Relaxed crystal structures

GaAlTe5 (I-4), relaxed in r2SCAN+rVV10:
{"group": "I-4", "cell": {"a": 8.036, "c": 6.867}, "sites": [["Ga", "2a", 0, 0, 0], ["Al", "2b", 0, 0, 0.5], ["Te", "2c", 0, 0.5, 0.25], ["Te", "8g", 0.1835, 0.1703, 0.2498]]}

NaGaSiTe4 (I-4), relaxed in r2SCAN+rVV10:
{"group": "I-4", "cell": {"a": 5.778, "c": 14.533}, "sites": [["Ga", "2a", 0, 0, 0], ["Si", "2b", 0, 0, 0.5], ["Na", "2c", 0, 0.5, 0.25], ["Te", "8g", 0.2212, 0.2588, 0.6088]]}

NaGaSiTe4 (I-4), relaxed in r2SCAN+rVV10:
{"group": "I-4", "cell": {"a": 6.879, "c": 9.741}, "sites": [["Na", "2a", 0, 0, 0], ["Si", "2b", 0, 0, 0.5], ["Ga", "2c", 0, 0.5, 0.25], ["Te", "8g", 0.2185, 0.2116, 0.6429]]}

MgGaAlTe4 (I-4), relaxed in r2SCAN+rVV10:
{"group": "I-4", "cell": {"a": 5.958, "c": 12.537}, "sites": [["Ga", "2a", 0, 0, 0], ["Al", "2b", 0, 0, 0.5], ["Mg", "2c", 0, 0.5, 0.25], ["Te", "8g", 0.2264, 0.2731, 0.6267]]}

KGaGeTe4 (I-4), relaxed in r2SCAN:
{"group": "I-4", "cell": {"a": 7.497, "c": 9.445}, "sites": [["K", "2a", 0, 0, 0], ["Ge", "2b", 0, 0, 0.5], ["Ga", "2c", 0, 0.5, 0.25], ["Te", "8g", 0.2242, 0.1819, 0.6517]]}

BeGaAlTe4 (I-4), relaxed in r2SCAN+rVV10:
{"group": "I-4", "cell": {"a": 5.837, "c": 11.72}, "sites": [["Be", "2a", 0, 0, 0], ["Al", "2b", 0, 0, 0.5], ["Ga", "2c", 0, 0.5, 0.25], ["Te", "8g", 0.246, 0.2787, 0.6274]]}

Ga2SnTe4 (I-4), relaxed in r2SCAN:
{"group": "I-4", "cell": {"a": 7.086, "c": 9.524}, "sites": [["Sn", "2a", 0, 0, 0], ["Ga", "2b", 0, 0, 0.5], ["Ga", "2c", 0, 0.5, 0.25], ["Te", "8g", 0.2253, 0.2128, 0.6513]]}

BeInGaTe4 (I-4), relaxed in r2SCAN+rVV10:
{"group": "I-4", "cell": {"a": 5.879, "c": 12.151}, "sites": [["Be", "2a", 0, 0, 0], ["Ga", "2b", 0, 0, 0.5], ["In", "2c", 0, 0.5, 0.25], ["Te", "8g", 0.2342, 0.2907, 0.622]]}

BeInGaTe4 (I-4), relaxed in r2SCAN+rVV10:
{"group": "I-4", "cell": {"a": 5.987, "c": 11.748}, "sites": [["Be", "2a", 0, 0, 0], ["In", "2b", 0, 0, 0.5], ["Ga", "2c", 0, 0.5, 0.25], ["Te", "8g", 0.2611, 0.2889, 0.6323]]}

TlGaSiTe4 (I-4), relaxed in r2SCAN:
{"group": "I-4", "cell": {"a": 7.413, "c": 9.114}, "sites": [["Tl", "2a", 0, 0, 0], ["Si", "2b", 0, 0, 0.5], ["Ga", "2c", 0, 0.5, 0.25], ["Te", "8g", 0.2192, 0.1847, 0.6492]]}

InGaSiTe4 (I-4), relaxed in r2SCAN:
{"group": "I-4", "cell": {"a": 7.363, "c": 8.977}, "sites": [["In", "2a", 0, 0, 0], ["Si", "2b", 0, 0, 0.5], ["Ga", "2c", 0, 0.5, 0.25], ["Te", "8g", 0.2201, 0.1909, 0.6486]]}
